Relaxed crystal structures

RbK3Mn2F12 (P-4m2), relaxed in r2SCAN+U:
{"group": "P-4m2", "cell": {"a": 5.812, "c": 8.21}, "sites": [["Rb", "1a", 0, 0, 0], ["K", "1b", 0.5, 0.5, 0], ["K", "1c", 0.5, 0.5, 0.5], ["K", "1d", 0, 0, 0.5], ["Mn", "2g", 0, 0.5, 0.2564], ["F", "2g", 0, 0.5, 0.0353], ["F", "2g", 0, 0.5, 0.4764], ["F", "8l", 0.2214, 0.2807, 0.2565]]}

RbCuMnF6 (C2/m), relaxed in r2SCAN+U:
{"group": "I2/m", "cell": {"a": 7.549, "b": 6.957, "c": 10.537, "beta": 93.63}, "sites": [["Rb", "4i", 0.7428, 0, 0.4022], ["Mn", "2a", 0, 0, 0], ["Mn", "2d", 0.5, 0, 0], ["Cu", "4e", 0.25, 0.25, 0.25], ["F", "4i", 0.2227, 0, 0.941], ["F", "4i", 0.2214, 0, 0.3173], ["F", "8j", 0.0656, 0.2124, 0.1194], ["F", "8j", 0.4759, 0.1891, 0.1205]]}

Rb4Mn3F11 (P4/mmm), relaxed in r2SCAN+U:
{"group": "P4/mmm", "cell": {"a": 8.571, "c": 4.066}, "sites": [["Rb", "4j", 0.2587, 0.2587, 0], ["Mn", "1b", 0, 0, 0.5], ["Mn", "2e", 0, 0.5, 0.5], ["F", "1a", 0, 0, 0], ["F", "2f", 0, 0.5, 0], ["F", "4m", 0.2482, 0, 0.5], ["F", "4o", 0.2239, 0.5, 0.5]]}

RbCuMnF6 (P-4m2), relaxed in r2SCAN+U:
{"group": "P-4m2", "cell": {"a": 5.599, "c": 8.053}, "sites": [["Rb", "2g", 0, 0.5, 0.2493], ["Cu", "1a", 0, 0, 0], ["Cu", "1c", 0.5, 0.5, 0.5], ["Mn", "1b", 0.5, 0.5, 0], ["Mn", "1d", 0, 0, 0.5], ["F", "2e", 0, 0, 0.2707], ["F", "2f", 0.5, 0.5, 0.2609], ["F", "4h", 0.2472, 0.2472, 0], ["F", "4i", 0.2443, 0.2443, 0.5]]}

Rb3Mn2AuF12 (Pmm2), relaxed in r2SCAN+U:
{"group": "Pmm2", "cell": {"a": 5.864, "b": 5.789, "c": 9.134}, "sites": [["Rb", "1b", 0, 0.5, 0.26], ["Rb", "1c", 0.5, 0, 0.2691], ["Rb", "1b", 0, 0.5, 0.7095], ["Mn", "1a", 0, 0, -0.01], ["Mn", "1d", 0.5, 0.5, 0.4878], ["Au", "1d", 0.5, 0.5, -0.0172], ["F", "1a", 0, 0, 0.1898], ["F", "1a", 0, 0, 0.7965], ["F", "1d", 0.5, 0.5, 0.2837], ["F", "1d", 0.5, 0.5, 0.6855], ["F", "4i", 0.2362, 0.2483, -0.0016], ["F", "4i", 0.2793, 0.2827, 0.4818]]}

RbCuMnF6 (P-1), relaxed in r2SCAN+U:
{"group": "P-1", "cell": {"a": 5.557, "b": 5.557, "c": 9.89, "alpha": 87.35, "beta": 101.21, "gamma": 114.49}, "sites": [["Mn", "1a", 0, 0, 0], ["Mn", "1b", 0, 0, 0.5], ["Cu", "2i", 0.6643, 0.3346, 0.0079], ["Rb", "2i", 0.2939, 0.6464, 0.3677], ["F", "2i", 0.6868, 0.6677, 0.0807], ["F", "2i", 0.9963, 0.3309, 0.1011], ["F", "2i", 0.35, 0.9526, 0.0971], ["F", "2i", 0.7906, 0.1388, 0.3931], ["F", "2i", 0.241, 0.1217, 0.3856], ["F", "2i", 0.8219, 0.6907, 0.3991]]}

Rb4Mn3F11 (Cmmm), relaxed in r2SCAN+U:
{"group": "Cmmm", "cell": {"a": 16.762, "b": 8.542, "c": 4.161}, "sites": [["Rb", "8q", 0.1221, 0.2685, 0.5], ["Mn", "2a", 0, 0, 0], ["Mn", "4g", 0.2457, 0, 0], ["F", "4g", 0.1168, 0, 0], ["F", "4g", 0.3661, 0, 0], ["F", "4e", 0.25, 0.25, 0], ["F", "4i", 0, 0.2161, 0], ["F", "2d", 0, 0, 0.5], ["F", "4h", 0.2374, 0, 0.5]]}

RbK3Mn3F11 (Amm2), relaxed in r2SCAN+U:
{"group": "Amm2", "cell": {"a": 4.189, "b": 4.075, "c": 33.916}, "sites": [["Rb", "2a", 0, 0, 0], ["K", "2a", 0, 0, 0.1354], ["K", "2a", 0, 0, 0.2555], ["K", "2b", 0.5, 0, 0.8372], ["Mn", "2a", 0, 0, 0.3911], ["Mn", "2b", 0.5, 0, 0.5762], ["Mn", "2b", 0.5, 0, 0.6989], ["F", "2a", 0, 0, 0.3327], ["F", "2a", 0, 0, 0.4454], ["F", "2a", 0, 0, 0.5821], ["F", "2a", 0, 0, 0.6987], ["F", "2a", 0, 0, 0.8879], ["F", "2b", 0.5, 0, 0.0796], ["F", "2b", 0.5, 0, 0.1981], ["F", "2b", 0.5, 0, 0.3849], ["F", "2b", 0.5, 0, 0.5194], ["F", "2b", 0.5, 0, 0.6372], ["F", "2b", 0.5, 0, 0.7603]]}
